Relaxed structures from a DFT study of a Si dangling bond (backed by three Si, a centre of the Pb family) near the interface of SiO2 on Si(111)

They can include metastable forms and reference structures, such as a clean host or a free molecule. Learned potentials proposed many of the starting structures, and made any amorphous part.

A periodic cell (H11O170Si364, charge +1), relaxed in HSE06:
545
Lattice="11.5491 13.3358 0 -11.5491 13.3358 0 -0.2515 0.7446 30.4363" pbc="T T T"
Si -1.97 16.979 0.549
Si -2.008 3.62 0.556
Si -0.103 0.283 0.698
Si 0.014 6.907 0.731
Si 3.719 6.941 0.73
Si -5.949 10.324 0.687
Si -1.967 10.255 0.672
Si 1.846 10.28 0.727
Si 5.605 10.345 0.684
Si -3.945 13.502 0.652
Si 7.609 13.546 0.655
Si -0.102 13.616 0.692
Si 1.966 16.792 0.747
Si 0.04 20.245 0.731
Si 3.759 20.266 0.733
Si -1.954 23.606 0.674
Si 1.854 23.613 0.732
Si 1.939 3.481 0.76
Si -7.763 13.706 0.796
Si 3.782 13.73 0.793
Si 5.678 16.936 0.832
Si -3.9 20.204 0.846
Si -3.934 6.855 0.851
Si 7.594 9.182 1.347
Si -5.829 16.93 1.306
Si -3.96 9.168 1.355
Si 1.855 12.523 1.446
Si -3.835 15.768 1.391
Si -0.076 15.839 1.444
Si 7.65 15.801 1.407
Si -0.093 2.505 1.452
Si 1.881 5.733 1.504
Si -1.942 5.802 1.484
Si -7.797 9.149 1.526
Si -0.059 9.141 1.496
Si 3.755 9.162 1.517
Si -9.701 12.519 1.452
Si -5.876 12.509 1.521
Si -1.997 12.468 1.475
Si 5.676 12.528 1.513
Si 9.544 12.48 1.478
Si -1.922 19.149 1.493
Si 1.902 19.057 1.487
Si -0.055 22.478 1.496
Si -5.883 19.222 1.591
Si 5.663 19.154 1.587
Si -7.785 15.803 1.805
Si 3.826 15.839 1.764
Si 7.62 9.163 3.75
Si -0.088 2.496 3.828
Si -1.968 5.802 3.84
Si -0.079 9.143 3.844
Si -3.937 9.157 3.755
Si -9.703 12.493 3.823
Si -2.006 12.476 3.829
Si 1.845 12.5 3.817
Si 9.546 12.482 3.832
Si -3.923 15.817 3.823
Si -0.077 15.834 3.82
Si 7.642 15.809 3.794
Si -1.955 19.142 3.846
Si 1.874 19.112 3.85
Si -0.071 22.477 3.845
Si 1.86 5.783 3.863
Si -7.775 9.148 3.869
Si 3.767 9.156 3.863
Si -5.861 12.487 3.871
Si 5.689 12.499 3.864
Si 5.683 19.157 3.916
Si -5.866 19.155 3.952
Si -7.77 15.822 4.113
Si 3.789 15.825 4.051
Si -3.91 4.698 4.604
Si -2.017 8.041 4.597
Si 1.846 8.024 4.62
Si -5.837 8.058 4.637
Si 5.712 8.078 4.632
Si -7.791 11.377 4.643
Si -3.927 11.359 4.61
Si -0.072 11.375 4.612
Si 3.761 11.386 4.636
Si 7.62 11.367 4.606
Si -1.986 14.699 4.61
Si 9.549 14.704 4.619
Si -3.898 18.044 4.614
Si -2.014 21.381 4.598
Si 1.851 21.351 4.617
Si -0.076 24.708 4.614
Si -0.067 4.696 4.657
Si 3.765 4.73 4.743
Si -9.747 14.689 4.678
Si -5.813 14.688 4.692
Si 1.824 14.699 4.665
Si 5.741 14.703 4.679
Si -0.054 18.032 4.654
Si 3.778 18.058 4.732
Si -3.912 4.707 6.962
Si -0.069 4.704 7.003
Si -2.009 8.039 6.968
Si 1.849 8.031 6.972
Si -5.838 8.053 6.991
Si 5.71 8.052 6.992
Si -7.782 11.374 7.001
Si -3.921 11.359 6.971
Si -0.081 11.372 6.969
Si 3.765 11.378 6.995
Si 7.629 11.362 6.967
Si -9.721 14.695 7.034
Si -5.824 14.695 7.035
Si -2.004 14.708 6.976
Si 1.83 14.697 7.019
Si 5.725 14.698 7.02
Si 9.549 14.705 6.979
Si -3.91 18.044 6.974
Si -0.063 18.039 7
Si -2.006 21.377 6.969
Si 1.853 21.362 6.969
Si -0.079 24.707 6.971
Si 3.776 4.717 7.069
Si 3.779 18.05 7.056
Si -0.098 0.243 7.794
Si -2 3.594 7.758
Si 1.843 3.59 7.797
Si -3.924 6.927 7.774
Si -0.076 6.934 7.761
Si 3.78 6.95 7.782
Si -5.847 10.27 7.778
Si -1.996 10.258 7.768
Si 1.836 10.253 7.753
Si 5.701 10.275 7.772
Si -7.774 13.595 7.794
Si -3.905 13.572 7.779
Si -0.094 13.582 7.786
Si 3.777 13.6 7.787
Si 7.64 13.576 7.776
Si -5.825 16.932 7.77
Si -1.994 16.93 7.757
Si 1.85 16.924 7.794
Si 5.725 16.931 7.767
Si -3.922 20.267 7.774
Si -0.073 20.269 7.76
Si 3.782 20.279 7.78
Si -1.997 23.597 7.767
Si 1.836 23.583 7.754
Si -1.999 3.6 10.105
Si 1.849 3.593 10.142
Si -3.926 6.931 10.138
Si -0.064 6.935 10.12
Si 3.781 6.934 10.127
Si 1.828 10.243 10.106
Si -5.846 10.269 10.133
Si -1.995 10.264 10.133
Si 5.703 10.269 10.129
Si -3.918 13.576 10.128
Si -0.102 13.582 10.144
Si 7.631 13.576 10.125
Si 11.45 13.579 10.15
Si -5.818 16.931 10.113
Si -1.998 16.935 10.105
Si 1.851 16.928 10.137
Si 5.731 16.93 10.109
Si -3.926 20.268 10.139
Si -0.062 20.27 10.119
Si 3.781 20.268 10.124
Si -1.994 23.6 10.133
Si 1.829 23.577 10.107
Si -7.774 13.599 10.158
Si 3.775 13.6 10.152
Si -0.09 2.481 10.889
Si -1.985 5.827 10.886
Si 1.862 5.818 10.913
Si -0.088 9.141 10.946
Si -7.783 9.156 10.88
Si -3.915 9.162 10.918
Si 3.766 9.159 10.879
Si -9.712 12.457 10.886
Si -5.842 12.483 10.937
Si 1.837 12.46 10.882
Si 5.706 12.484 10.933
Si -7.748 15.849 10.892
Si -3.901 15.799 10.888
Si -0.088 15.817 10.887
Si 3.802 15.849 10.889
Si 7.647 15.799 10.887
Si -5.856 19.142 10.912
Si 5.694 19.141 10.911
Si -1.985 19.163 10.885
Si 1.864 19.152 10.912
Si -3.916 22.499 10.916
Si -0.088 22.476 10.946
Si -2.02 12.474 10.964
Si 9.527 12.474 10.964
Si -0.084 2.484 13.228
Si -1.969 5.832 13.232
Si 3.759 9.153 13.217
Si -9.722 12.441 13.229
Si 1.826 12.443 13.226
Si -3.888 15.795 13.235
Si -0.084 15.82 13.228
Si 7.661 15.795 13.233
Si -7.733 15.877 13.236
Si 3.816 15.876 13.234
Si -1.969 19.167 13.231
Si 3.759 22.488 13.217
Si 1.875 5.816 13.272
Si -0.103 9.131 13.323
Si -3.912 9.166 13.278
Si -5.846 12.486 13.3
Si -2.048 12.484 13.335
Si 5.702 12.485 13.297
Si 9.501 12.483 13.335
Si -5.863 19.13 13.27
Si 5.686 19.129 13.269
Si 1.875 19.15 13.271
Si -3.912 22.502 13.277
Si -0.102 22.466 13.322
Si -9.663 14.705 13.834
Si 1.886 14.706 13.834
Si -3.886 4.694 13.93
Si -5.855 8.042 13.942
Si 5.693 8.043 13.942
Si -3.886 18.03 13.93
Si -0.055 4.702 14.019
Si 1.864 8.034 14.048
Si -7.784 11.356 14.022
Si 3.765 11.358 14.02
Si -5.832 14.738 14.023
Si 5.716 14.737 14.02
Si -0.055 18.037 14.019
Si 1.865 21.369 14.049
Si -2.039 8.012 14.133
Si -0.12 11.371 14.066
Si -1.977 14.721 14.114
Si 9.572 14.721 14.113
Si -2.039 21.347 14.13
Si -0.12 24.705 14.067
Si -3.962 11.354 14.184
Si 7.587 11.353 14.182
Si -7.781 18.064 14.18
Si 3.769 18.063 14.179
Si -9.622 14.681 16.115
Si 1.927 14.682 16.115
Si -3.861 17.993 16.242
Si 7.69 17.993 16.242
Si -5.86 8.04 16.256
Si 5.688 8.04 16.256
Si -0.023 4.712 16.364
Si 1.875 8.036 16.4
Si -7.816 11.343 16.367
Si 3.732 11.344 16.365
Si -0.18 11.364 16.423
Si -5.836 14.748 16.365
Si 5.714 14.747 16.363
Si -0.022 18.047 16.364
Si 1.875 21.371 16.4
Si -0.18 24.698 16.424
Si -2.077 7.949 16.528
Si -1.946 14.743 16.504
Si 9.603 14.743 16.503
Si -2.077 21.281 16.525
Si -4.009 11.333 16.602
Si 7.541 11.331 16.6
Si -7.781 18.071 16.623
Si 3.769 18.071 16.622
Si -7.753 13.584 17.021
Si 3.797 13.584 17.02
Si 1.814 3.452 17.142
Si -4.102 6.789 17.149
Si 1.761 10.274 17.089
Si -11.479 13.623 17.056
Si 0.07 13.624 17.056
Si 1.815 16.787 17.143
Si 5.798 16.979 17.15
Si -4.103 20.125 17.149
Si 1.762 23.609 17.09
Si -1.934 3.679 17.229
Si -0.042 6.926 17.165
Si -3.94 13.643 17.169
Si 7.61 13.642 17.164
Si -5.753 16.98 17.151
Si -1.934 17.015 17.229
Si -0.042 20.261 17.165
Si 3.85 7.054 17.299
Si -5.995 10.154 17.267
Si -2.066 10.17 17.303
Si 5.553 10.154 17.266
Si 3.851 20.389 17.299
Si -2.066 23.501 17.302
H -7.809 13.619 18.5
H 3.74 13.62 18.499
O -10.997 13.796 18.632
O 0.552 13.797 18.632
O 1.523 2.998 18.718
O -4.642 6.467 18.698
O 1.647 10.305 18.72
O 1.527 16.332 18.719
O -4.643 19.804 18.698
O 1.648 23.64 18.721
O -4.12 13.861 18.793
O 7.432 13.858 18.788
O -5.415 17.218 18.756
O 6.136 17.216 18.755
O -1.818 3.912 18.866
O 4.136 7.447 18.9
O -6.304 9.848 18.878
O 5.244 9.849 18.877
O -1.82 17.249 18.866
O 4.137 20.782 18.9
O -2.013 23.295 18.948
O -2.015 9.975 18.95
Si 0.173 6.821 19.495
Si -10.347 14.971 19.537
Si 1.203 14.971 19.538
Si 0.172 20.157 19.495
Si -4.989 18.512 19.643
Si 6.561 18.51 19.642
Si -7.007 8.727 19.846
Si 4.54 8.729 19.846
H 1.217 5.841 19.868
H 1.215 19.175 19.868
O -1.285 6.269 20.037
O -1.287 19.607 20.037
O 0.609 8.283 20.101
Si 1.617 9.56 20.143
O -3.579 11.688 20.116
O 7.976 11.68 20.1
O 0.61 21.618 20.101
Si 1.619 22.895 20.144
Si -2.024 4.823 20.201
Si -3.52 13.295 20.163
Si 8.031 13.286 20.156
Si -2.026 18.16 20.201
O -2.005 13.797 20.341
O 9.544 13.793 20.34
O -8.999 14.443 20.254
O 2.548 14.439 20.257
O -3.616 4.912 20.449
Si -2.652 10.393 20.375
O -3.618 18.25 20.45
Si -2.648 23.721 20.371
O 3.145 9.194 20.513
O 3.146 22.529 20.514
O 0.135 1.902 20.713
O 0.136 15.24 20.712
O -6.234 18.708 20.673
O 5.316 18.708 20.67
O -3.562 9.246 21.043
O -3.562 22.579 21.047
O -6.013 8.49 21.125
O 5.535 8.493 21.125
O 1.117 10.643 21.219
O 1.119 23.978 21.221
O -1.495 10.721 21.43
O -4.34 13.843 21.406
O 7.202 13.819 21.397
Si -0.902 14.229 21.429
Si 10.646 14.227 21.428
O -1.493 24.053 21.425
O -1.418 4.154 21.52
O -6.78 14.738 21.545
O 4.767 14.728 21.546
O -1.42 17.491 21.519
Si -8.377 14.81 21.689
Si 3.171 14.804 21.692
O -0.148 12.899 21.933
O -0.149 26.232 21.933
Si -4.832 9.151 22.041
Si 6.715 9.154 22.042
Si -0.116 11.288 22.015
Si -0.116 24.622 22.014
O -8.831 16.303 22.128
O 2.718 16.298 22.13
Si -6.356 18.84 22.281
Si 5.194 18.84 22.279
Si -5.521 14.218 22.396
Si 6.032 14.214 22.391
O 1.4 6.83 22.587
O -5.239 10.607 22.614
O 6.31 10.612 22.612
O -1.52 15.113 22.644
O 10.026 15.11 22.642
O 1.398 20.161 22.588
O -4.906 6.079 22.677
O -4.907 19.414 22.68
O 3.949 6.437 22.767
O -8.898 13.783 22.835
O 2.647 13.779 22.839
O 3.948 19.773 22.762
Si -1.116 3.339 22.864
Si -1.115 16.678 22.863
H 0.612 7.229 22.955
H 0.616 20.569 22.958
O -6.429 17.435 23.078
O 5.121 17.435 23.074
O 0.424 3.433 23.242
O 0.425 16.776 23.241
O -5.969 12.963 23.273
O 5.588 12.972 23.288
O -4.426 8.389 23.432
O -4.973 15.327 23.418
O 6.598 15.336 23.388
O -4.434 21.727 23.435
Si 1.987 3.391 23.516
O 0.012 10.837 23.547
Si 1.988 16.727 23.517
O 0.01 24.172 23.546
Si 2.556 6.343 23.611
Si 2.558 19.678 23.609
Si -5.51 11.559 23.882
Si 6.042 11.561 23.884
Si -4.512 6.882 24.003
Si -4.514 20.22 24.005
O -1.859 4 24.121
O 2.443 4.81 24.069
Si 5.992 16.607 24.147
O -1.861 17.337 24.12
O 2.448 18.145 24.069
Si -5.565 16.613 24.16
Si -9.275 14.044 24.394
Si 2.269 14.042 24.397
O -3.119 6.315 24.63
O -9.2 15.632 24.648
O 2.342 15.631 24.65
O -3.12 19.653 24.632
O -10.79 13.596 24.666
O 0.752 13.597 24.668
O -6.729 11.052 24.804
O 4.819 11.052 24.801
O -4.328 17.391 24.815
O 7.221 17.39 24.808
O 7.331 11.746 24.863
O -4.223 11.757 24.861
H -1.693 13.101 24.889
H 9.861 13.119 24.897
O 2.37 7.146 25.016
Si 0.718 10.581 24.961
O 2.299 10.872 24.954
O 2.374 20.483 25.012
Si 0.718 23.918 24.96
O 2.298 24.216 24.953
Si -2.904 4.75 25.062
Si -2.903 18.088 25.061
O -5.735 19.957 25.059
O 5.811 19.965 25.054
O 0.578 9.02 25.3
O -8.238 13.25 25.343
O 3.303 13.246 25.346
O 0.582 22.358 25.3
O -6.532 16.224 25.394
O 5.025 16.189 25.37
Si -8.004 11.667 25.579
Si 3.545 11.664 25.578
Si -0.434 13.063 25.629
Si -0.426 26.404 25.632
O 0.009 11.549 26.042
O 0.007 24.886 26.04
Si 1.465 7.934 26.093
Si 1.472 21.272 26.092
Si -4.017 11.982 26.452
Si 7.532 11.968 26.455
O -2.453 4.637 26.613
O -2.452 17.975 26.613
Si -5.803 19.625 26.643
Si 5.738 19.612 26.635
O -4.039 13.549 26.844
O -2.617 11.306 26.907
O 8.933 11.294 26.91
O 7.506 13.531 26.853
O -0.573 13.967 26.95
Si 5.095 16.595 26.93
O 0.34 7.131 26.965
O 11.001 13.97 26.955
Si -6.441 16.62 26.953
O 5.794 18.053 27.033
O 0.345 20.468 26.962
O -5.727 18.071 27.071
O -4.506 7.029 27.17
O 2.461 8.584 27.196
O -7.789 11.458 27.174
O 3.762 11.452 27.172
O -4.511 20.404 27.17
O 2.467 21.923 27.193
O 4.371 6.812 27.272
O 6.363 11.236 27.263
O -5.188 11.266 27.271
O 4.371 20.148 27.27
O 3.644 16.655 27.609
O -5.612 15.493 27.745
O 5.934 15.479 27.727
O -7.883 16.696 27.653
O -0.603 3.155 27.811
O -0.922 9.374 27.798
O -3.045 15.74 27.83
O 8.506 15.728 27.807
O -0.601 16.487 27.805
O -0.915 22.712 27.8
Si -2.121 3.7 27.89
O -9.96 15.136 27.947
O 1.579 15.109 27.937
Si -2.113 17.041 27.888
Si -0.01 1.668 28.05
Si 3.752 8.084 28.025
O -6.667 9.24 28.034
Si -6.539 10.843 28.002
Si 5.01 10.84 28.004
Si -4.239 14.691 27.962
Si 7.308 14.686 27.962
Si -0.018 14.993 28.044
Si 3.761 21.423 28.023
O -2.078 7.052 28.104
Si -0.643 7.789 28.077
O 4.869 9.237 28.06
Si -2.241 10.274 28.09
O -2.076 20.391 28.094
Si -0.637 21.126 28.074
Si -2.229 23.616 28.101
Si -3.575 7.63 28.301
O -3.478 9.239 28.255
Si -3.567 20.974 28.307
O -3.464 22.582 28.299
Si -8.844 15.993 28.725
Si 2.7 15.971 28.708
O -2.324 4.416 29.335
O -2.311 17.766 29.333
O -0.434 1.086 29.495
O 0.01 7.62 29.54
O 3.377 7.662 29.531
O -2.076 11.098 29.467
O -6.486 11.358 29.524
O 5.071 11.369 29.52
O -4.239 14.07 29.454
O 7.315 14.08 29.457
O -0.452 14.418 29.49
O 0.008 20.952 29.538
O 3.387 21.022 29.531
O -2.053 24.45 29.47
O 2.011 3.834 29.619
O 3.519 14.914 29.634
O 1.997 17.148 29.595
O -4.263 7.228 29.688
H 1.61 10.983 29.672
O -8.019 14.94 29.653
O -4.252 20.545 29.691
H 1.616 24.326 29.677
H 5.267 17.695 29.789
